Relaxed structures: amorphous Zr72Pb28 oxide

A learned potential made each cell by melting and quenching, and DFT then relaxed it at 0 K.

A cell of the glass, with its volume free (O62Pb10Zr26), relaxed in r2SCAN+rVV10:
98
Lattice="11.3037 0 0 0 11.3037 0 0 0 11.3037" pbc="T T T"
Zr 4.514 2.094 0.109
O 10.811 3.597 0.065
Zr 10.998 10.473 0.056
O 1.901 10.9 0.306
O 1.388 5.47 0.4
O 4.412 4.204 0.453
O 6.429 2.632 0.551
O 0.271 8.633 0.568
Pb 9.085 2.24 0.722
O 6.196 6.619 0.826
O 11.178 1.019 0.897
O 7.998 4.867 0.941
Zr 8.38 6.893 1.042
O 9.432 10.341 1.313
O 10.317 6.294 1.414
O 4.872 8.889 1.521
Zr 1.69 1.147 1.753
O 3.836 1.199 1.883
O 1.698 3.258 1.944
Zr 11.219 4.505 1.887
Pb 3.095 5.072 1.987
O 6.312 11.056 2.304
Pb 1.808 8.206 2.467
O 7.989 8.135 2.702
O 10.017 3.199 2.809
Zr 8.171 10.325 2.84
Zr 4.365 10.519 2.882
O 2.2 10.596 2.949
O 8.333 1.134 3.129
Pb 6.204 1.923 3.118
Pb 5.797 7.382 3.073
O 0.842 5.626 3.297
O 0.718 1.284 3.627
Zr 10.012 1.561 4.144
O 4.197 8.87 4.093
O 10.088 10.697 4.06
O 0.694 8.631 4.285
O 4.837 0.475 4.451
Pb 8.468 4.781 4.636
Pb 2.62 2.584 4.711
Zr 0.867 10.693 4.73
O 7.503 9.9 4.831
O 2.858 6.468 5.048
Pb 9.731 8.557 5.165
Zr 1.002 5.798 5.261
O 9.29 2.862 5.513
O 2.38 0.36 5.641
O 10.101 5.893 5.666
O 0.968 3.827 5.784
Zr 4.156 7.782 5.938
O 10.964 0.923 6.074
O 6.222 7.665 6.243
O 7.033 4.739 6.418
Zr 4.287 0.384 6.457
O 4.687 9.723 6.539
O 4.003 2.521 6.624
O 0.199 9.739 6.572
Zr 6.789 9.68 6.668
O 0.641 6.772 7.044
Zr 10.895 2.763 7.093
O 6.26 0.324 7.248
O 4.464 6.118 7.318
O 8.784 9.864 7.432
O 2.946 8.146 7.527
Zr 6.463 6.083 7.746
Pb 7.585 2.967 7.763
O 9.601 4.153 7.791
Zr 10.111 6.088 7.817
O 8.28 7.075 7.945
Zr 10.412 10.991 7.933
Zr 1.056 8.525 8.03
O 3.324 0.564 8.358
O 9.892 1.517 8.393
O 1.153 2.811 8.429
Zr 3.334 2.713 8.482
O 10.564 8.006 8.849
O 6.598 9.235 8.944
Zr 3.452 6.667 9.02
O 0.869 10.362 9.143
O 2.889 4.712 9.206
O 7.01 4.681 9.234
O 0.005 5.381 9.357
Zr 8.573 8.641 9.399
Pb 6.698 0.306 9.531
O 5.064 2.544 9.45
O 1.678 7.449 9.714
O 5.355 6.617 9.771
O 9.601 10.391 9.843
O 3.843 8.807 10.014
Zr 2.987 10.63 9.966
Zr 1.13 3.885 10.23
O 9.222 6.947 10.509
O 4.734 0.061 10.732
O 2.562 2.296 10.664
Zr 0.007 6.886 10.835
Zr 5.605 8.355 10.981
Zr 6.329 4.683 11.145
O 7.588 8.662 11.249

A cell of the glass, with its volume free (O62Pb10Zr26), relaxed in r2SCAN+rVV10:
98
Lattice="11.3245 0 0 0 11.3245 0 0 0 11.3245" pbc="T T T"
O 0.042 7.985 0.255
Zr 8.134 11.074 0.415
O 6.122 0.312 0.497
O 10.331 10.338 0.544
Zr 8.968 2.837 0.64
O 3.571 3.544 0.562
Zr 4.382 10.432 0.733
O 3.055 0.693 0.849
O 8.816 6.585 0.819
O 5.095 8.542 0.844
Zr 9.551 8.469 1.235
O 5.897 5.831 1.274
Zr 5.418 3.736 1.381
O 2.702 6.697 1.497
O 7.567 3.868 1.65
O 10.474 3.527 1.69
Zr 2.186 4.624 1.717
O 8.525 1.248 1.805
Pb 1.381 0.651 2.206
Zr 7.783 5.776 2.326
O 8.273 10.015 2.279
Pb 4.586 7.262 2.543
O 5.068 10.446 2.718
O 3.927 4.788 2.831
O 5.251 2.437 2.913
O 1.4 2.91 2.978
O 0.797 5.552 3.077
O 10.181 8.115 3.148
O 7.367 7.56 3.24
Pb 1.02 7.75 3.526
Zr 10.795 4.13 3.557
Zr 6.871 9.465 3.708
Pb 9.22 0.452 3.819
Zr 5.01 0.784 3.909
O 6.51 4.932 3.853
O 9.231 5.484 3.869
O 2.866 0.67 3.955
O 7.03 0.305 4.341
Zr 4.679 4.813 4.749
O 9.303 3.024 4.779
Zr 1.883 2.13 4.974
Zr 9.289 7.49 4.981
O 8.332 9.261 5.122
O 5.502 9.663 5.224
O 0.442 3.745 5.391
Zr 7.777 4.356 5.41
O 11.315 7.126 5.43
O 3.13 3.696 5.511
O 0.256 1.181 5.688
Pb 3.564 8.87 5.77
O 4.861 1.232 5.906
O 7.864 6.284 5.942
O 4.241 6.294 5.951
O 5.858 3.826 6.105
O 0.634 9.81 6.409
Pb 6.685 11.181 6.648
Zr 10.258 2.629 6.736
Zr 1.527 4.747 6.89
O 8.898 1.024 6.976
O 2.393 1.782 6.975
O 9.632 7.839 7.157
Zr 4.378 2.651 7.298
O 8.509 3.758 7.26
Zr 0.243 8.154 7.307
O 1.819 6.633 7.368
O 2.99 10.406 7.428
Zr 1.202 0.156 7.455
Pb 7.476 7.669 7.693
O 4.435 8.287 7.795
O 11.244 4.212 7.88
O 3.134 4.323 8.026
Zr 4.038 6.262 8.087
O 6.295 2.287 8.226
O 11.062 1.497 8.307
O 5.64 5.264 8.665
Zr 9.384 0.374 8.811
O 10.54 10.072 8.871
Zr 7.261 4.062 8.954
O 8.12 5.982 8.969
Zr 3.278 9.393 9.148
O 4.002 1.817 9.167
O 1.229 8.38 9.203
O 1.673 11.139 9.509
O 7.468 11.312 9.512
Pb 10.202 5.597 9.665
O 3.499 7.158 9.85
Zr 5.793 1.153 9.917
O 4.673 10.567 9.991
O 8.937 3.84 10.168
Pb 2.227 2.198 10.391
Zr 0.446 9.841 10.537
O 9.342 1.201 10.691
O 6.327 2.974 10.814
Pb 6.482 7.412 10.806
Zr 1.871 7.098 11.053
O 8.067 9.06 11.232
O 1.347 5.172 11.262
O 2.49 9.329 11.298

A cell of the glass, with its volume free (O62Pb10Zr26), relaxed in r2SCAN+rVV10:
98
Lattice="11.1939 0 0 0 11.1939 0 0 0 11.1939" pbc="T T T"
O 8.61 3.369 0.282
Pb 3.48 5.303 0.287
O 5.695 2.431 0.609
O 2.571 2.305 0.708
O 10.643 8.173 0.77
Zr 6.272 7.242 0.896
Zr 6.945 10.835 1.033
O 5.48 5.356 1.117
Zr 1.533 0.323 1.19
Pb 1.782 7.882 1.285
O 11.164 2.02 1.354
O 8.193 6.55 1.353
O 3.067 9.992 1.397
O 5.554 9.194 1.51
O 8.536 9.601 1.506
Zr 9.361 2.687 2.04
O 7.84 1.153 2.115
O 1.488 4.981 2.15
O 0.653 10.027 2.45
O 5.415 0.329 2.598
O 7.275 3.809 2.612
Zr 5.758 2.427 2.733
Zr 2.088 3.086 2.688
O 9.818 4.617 2.652
Zr 10.097 8.815 2.702
O 6.416 7.004 3.015
O 1.804 1.068 3.117
O 4.006 3.299 3.067
Zr 7.974 5.639 3.202
O 0.696 7.52 3.222
Zr 4.344 9.792 3.155
O 3.458 7.843 3.282
Zr 0.188 5.539 3.682
O 9.488 7.085 3.666
O 9.91 10.337 4.02
O 9.485 2.092 4.09
O 0.83 3.583 4.22
Pb 7.924 0.43 4.383
Zr 0.726 10.915 4.402
O 2.748 10.091 4.541
O 6.241 2.146 4.719
Pb 5.16 6.854 4.804
Zr 2.01 8.015 4.832
O 5.217 9.249 4.894
O 7.504 5.721 5.272
O 1.488 6.137 5.353
O 10.197 5.11 5.484
O 0.546 9.177 5.48
Zr 10.567 2.997 5.576
O 0.466 1.192 5.848
O 3.541 0.973 5.89
Pb 9.172 7.228 5.946
Zr 5.204 1.961 6.424
Zr 3.998 10.212 6.431
O 3.157 8.195 6.632
O 3.446 3.251 6.691
O 5.77 11.165 6.728
O 8.986 3.029 6.869
O 5.787 3.942 6.961
Pb 9.37 10.353 7.043
Zr 7.686 4.492 7.123
Zr 1.996 1.832 7.244
O 0.682 3.468 7.193
Pb 0.587 5.657 7.368
O 2.292 10.87 7.55
O 7.498 9.221 7.846
O 8.338 6.209 7.888
O 7.986 0.733 7.973
Zr 4.163 4.41 8.167
O 5.307 6.546 8.173
O 2.705 5.799 8.481
Zr 3.615 7.639 8.526
O 4.665 9.528 8.541
O 5.22 1.538 8.614
Zr 6.471 10.851 8.748
O 10.564 9.844 8.845
O 0.758 1.313 8.927
Zr 7.097 7.528 8.931
O 2.865 2.819 9.078
O 7.479 3.755 9.084
Pb 9.127 2.165 9.193
Zr 1.262 10.535 9.235
O 2.384 8.813 9.752
O 8.936 7.933 9.914
O 4.851 3.996 10.019
Pb 0.915 3.099 10.333
Zr 4.246 1.835 10.386
O 7.015 6.101 10.414
O 6.426 8.842 10.434
O 2.855 0.155 10.483
O 8.104 11.046 10.496
O 5.453 0.031 10.718
Zr 9.617 9.611 10.722
O 4.309 7.451 10.827
Zr 4.206 9.563 10.845
Zr 6.771 4.134 11.005
Pb 9.726 6.169 11.021
O 0.208 10.699 11.105

A cell of the glass, with its volume free (O62Pb10Zr26), relaxed in r2SCAN+rVV10:
98
Lattice="11.27 0 0 0 11.27 0 0 0 11.27" pbc="T T T"
O 1.394 0.46 0.09
O 10.806 9.86 0.104
O 1.69 4.29 0.26
O 3.612 2.586 0.697
Pb 9.533 4.463 0.746
O 3.179 6.59 0.693
O 9.041 0.882 0.804
Zr 1.399 2.352 0.92
O 1.054 8.077 0.936
O 8.533 8.348 0.904
O 5.454 8.412 1.015
O 5.91 0.045 1.12
Zr 3.654 4.742 1.115
Zr 6.982 7.154 1.283
O 10.33 6.425 1.535
Zr 1.391 10.052 1.45
O 3.543 10.38 1.509
O 7.496 5.146 1.569
Zr 4.368 1.038 2.205
O 11.167 2.571 2.215
O 11.1 10.891 2.511
O 2.354 1.345 2.574
O 5.04 5.554 2.556
O 5.462 2.652 2.677
Zr 9.766 1.064 2.776
Pb 0.911 6.516 2.758
O 2.648 4.342 2.966
Zr 6.741 4.103 3.137
O 8.347 2.776 3.204
Pb 9.111 8.885 3.193
Pb 4.524 8.996 3.204
O 7.188 7.68 3.27
O 2.033 9.165 3.293
O 8.304 11.132 3.82
O 4.726 0.035 3.964
Zr 3.806 5.363 4.213
Pb 1.432 2.595 4.287
O 10.867 4.762 4.477
O 7.972 4.975 4.628
O 10.423 1.695 4.651
Zr 9.344 3.469 4.952
O 5.436 4.353 4.953
O 2.908 6.932 5.016
O 0.143 7.677 5.055
Zr 1.817 8.894 5.247
Zr 7.529 0.429 5.601
Pb 6.959 6.713 5.631
O 3.943 9.326 5.677
O 1.065 10.572 5.923
Zr 4.312 0.093 5.982
O 5.772 1.578 6.042
O 3.017 4.481 5.966
Zr 10.547 6.055 6.032
O 3.191 1.74 6.153
O 8.266 2.166 6.254
Zr 4.573 3.184 6.431
Pb 10.942 0.795 6.791
O 9.748 4.265 6.838
O 6.217 10.434 6.759
O 8.895 10.732 6.774
O 8.959 7.008 6.884
Zr 2.637 6.225 7.111
O 4.692 6.678 7.277
O 0.682 5.936 7.351
O 2.391 8.213 7.42
Zr 4.674 8.758 7.606
Pb 11.232 8.797 7.939
O 3.711 10.646 7.952
O 6.999 5.306 8.123
O 6.71 8.239 8.069
Pb 8.3 3.324 8.282
O 4.821 3.711 8.319
Zr 7.786 9.982 8.382
Zr 8.18 6.838 8.904
O 0.449 10.997 8.9
O 2.975 5.872 9.139
Zr 5.235 5.853 9.206
O 2.569 2.184 9.258
Pb 0.984 3.984 9.342
O 9.12 8.697 9.264
Zr 2.449 0.137 9.396
O 8.755 0.287 9.483
O 4.405 8.095 9.59
O 0.533 7.555 9.723
O 6.475 10.32 9.938
Zr 4.508 2.572 10.082
O 9.501 6.097 10.202
O 6.513 2.215 10.263
O 4.234 0.525 10.365
O 6.702 6.664 10.386
Zr 2.426 7.542 10.397
Zr 10.532 0.379 10.539
O 2.636 9.6 10.542
O 11.133 2.338 10.613
O 4.872 4.545 10.768
Zr 7.286 0.62 11.053
Zr 4.742 9.843 11.098
Zr 10.386 7.825 11.251

A cell of the glass, with its volume free (O62Pb10Zr26), relaxed in r2SCAN+rVV10:
98
Lattice="11.4021 0 0 0 11.4021 0 0 0 11.4021" pbc="T T T"
O 7.515 1.787 0.116
O 3.83 5.152 0.072
O 6.375 10.447 0.08
Zr 8.251 11.252 0.163
Zr 0.034 1.937 0.292
Zr 4.403 10.05 0.434
O 0.043 4.192 0.536
O 10.049 6.515 0.496
O 3.85 0.612 0.615
O 10.76 9.871 0.638
Zr 3.557 7.011 0.848
O 8.306 4.446 0.885
O 7.308 7.884 0.929
O 1.367 0.218 0.95
Zr 2.305 4.148 1.018
O 1.693 6.208 0.97
Zr 9.457 8.361 1.042
O 2.626 8.926 1.034
O 9.744 1.109 1.419
Zr 0.97 9.772 1.839
O 1.078 2.394 2.042
Zr 8.369 2.781 1.964
O 3.739 3 1.977
Zr 11.396 5.852 2.034
O 8.377 10.206 2.019
O 0.029 7.906 2.306
Zr 2.72 1.185 2.385
O 4.917 9.527 2.392
O 6.571 3.52 2.558
O 4.246 6.676 2.601
Zr 6.858 8.778 2.68
O 9.953 3.679 2.94
O 1.443 4.686 2.986
O 8.837 7.936 3.066
O 2.398 10.715 3.329
Zr 9.535 0.019 3.37
O 4.581 0.836 3.47
O 7.841 1.317 3.52
Zr 5.079 2.86 3.599
O 10.997 10.003 3.57
Zr 0.305 3.163 3.849
O 10.724 6.069 3.986
O 10.969 1.275 4.067
O 6.453 7.385 4.07
Pb 8.294 5.822 4.199
Zr 4.315 10.3 4.227
O 2.431 2.383 4.314
O 4.332 4.526 4.432
Zr 10.548 8.032 4.378
O 6.414 10.133 4.36
Zr 4.564 6.595 4.604
O 3.784 8.501 4.992
Zr 6.946 0.472 5.316
O 8.868 11.108 5.285
O 5.867 2.306 5.432
Pb 0.956 11.13 5.542
Zr 2.668 4.056 5.599
O 0.624 3.729 5.819
O 2.844 6.122 5.832
O 9.096 7.433 5.776
O 0.498 8.565 5.762
Pb 9.422 2.115 5.988
O 5.764 6.362 6.326
O 5.018 11.271 6.331
Pb 6.989 8.318 6.491
Zr 2.269 7.977 6.696
O 3.696 3.333 7.083
O 2.453 10.03 7.052
O 11.037 1.075 7.196
O 7.36 1.222 7.266
Zr 5.121 1.917 7.402
Pb 8.151 5.219 7.797
O 4.018 8.135 7.867
O 9.367 3.089 7.979
Zr 4.192 10.182 8.144
O 1.265 7.141 8.151
Pb 10.595 7.605 8.15
Pb 0.254 3.068 8.254
Pb 4.807 6.127 8.353
O 3.73 0.913 8.577
O 6.051 9.776 8.835
Pb 10.722 10.877 8.774
O 6.992 7.052 8.895
O 6.005 2.586 9.039
O 10.05 5.629 8.994
Zr 8.041 2.17 9.226
O 8.908 0.365 9.698
O 7.832 4.248 9.792
O 0.63 0.866 9.92
O 3.319 10.274 10.055
Zr 2.658 0.817 10.314
Zr 6.788 8.534 10.258
O 9.985 2.725 10.474
O 8.664 9.26 10.668
Zr 9.651 4.751 10.819
O 2.057 2.671 11.002
O 4.885 8.115 11.07
Pb 5.985 3.82 11.332

A cell of the glass, with its volume free (O63Pb11Zr26), relaxed in r2SCAN+rVV10:
100
Lattice="11.3742 0 0 0 11.3742 0 0 0 11.3742" pbc="T T T"
O 11.006 10.791 0.052
Zr 4.473 3.299 0.325
Zr 0.174 8.74 0.315
Zr 0.777 5.035 0.485
O 9.308 8.322 0.559
O 2.085 9.192 0.602
O 7.799 10.789 0.606
O 6.794 1.96 0.84
O 5.18 5.268 0.944
O 2.708 4.224 0.966
O 9.45 2.291 1.051
O 8.181 4.722 1.192
O 4.882 11.275 1.325
Pb 0.186 1.044 1.458
Zr 3.54 6.385 1.627
O 1.503 6.587 1.695
O 10.354 5.931 1.88
O 0.29 3.644 2.038
Zr 8.162 0.978 2.091
O 4.68 2.802 2.337
O 4.427 7.987 2.335
Zr 9.694 3.991 2.409
O 11.269 8.878 2.363
Pb 9.007 9.352 2.66
O 9.9 0.208 2.801
Pb 6.199 4.62 2.922
Pb 2.344 9.926 2.901
Zr 4.737 0.771 3.192
O 2.749 0.953 3.177
Pb 2.357 3.287 3.284
Zr 0.117 7.066 3.332
O 6.948 11.36 3.347
O 8.084 2.748 3.357
O 3.565 5.518 3.588
O 4.374 10.236 4.027
O 7.023 7.365 4.144
Zr 5.286 8.434 4.118
O 9.832 7.587 4.253
O 1.76 7.87 4.399
O 9.717 4.363 4.488
O 0.763 5.422 4.561
O 5.528 1.352 5.042
Zr 2.527 6.223 5.254
Zr 7.005 0.092 5.42
Zr 8.059 3.43 5.352
Zr 8.33 8.125 5.531
O 6.468 9.458 5.538
O 8.903 10.116 5.516
O 6.391 4.539 5.576
O 4.365 7.4 5.591
Pb 10.919 10.93 5.688
O 8.267 1.614 6.213
Zr 10.863 5.077 6.269
Zr 5.479 5.975 6.721
O 9.704 6.983 6.744
O 8.89 4.395 6.906
O 3.576 5.16 6.851
O 1.188 6.285 7.025
O 0.072 9.105 7.04
O 7.108 7.339 7.103
Pb 2.247 9.283 7.104
O 0.282 3.496 7.164
O 6.829 11.245 7.496
O 10.464 0.538 7.659
Pb 5.618 9.361 7.767
Zr 8.412 5.969 8.177
Zr 8.469 0.856 8.253
O 6.463 5.093 8.298
Zr 11.18 7.535 8.401
Pb 5.54 2.916 8.515
O 10.524 5.48 8.475
O 4.685 6.833 8.566
Pb 2.571 1.627 8.727
Zr 2.804 5.802 8.734
O 1.856 10.903 8.687
O 2.02 7.746 8.877
Zr 11.114 3.555 9.127
O 9.343 2.534 9.278
O 9.158 7.608 9.335
O 9.061 10.62 9.36
Zr 11.252 11.103 9.392
O 7.146 1.532 9.711
O 4.02 4.398 9.7
O -0.001 9.112 9.672
O 0.661 1.754 9.849
O 1.389 4.695 9.85
O 8.256 5.094 10.009
O 6.257 9.963 9.997
Zr 5.669 5.895 10.265
Pb 3.487 8.959 10.355
O 4.345 1.62 10.471
Zr 8.086 9.211 10.514
O 6.194 3.822 10.583
O 7.025 7.314 10.801
Zr 8.172 3.158 10.922
O 3.689 6.769 10.923
O 11.261 6.807 10.883
Zr 6.002 0.303 11.15
O 10.382 4.312 11.062
Zr 9.228 6.275 11.365
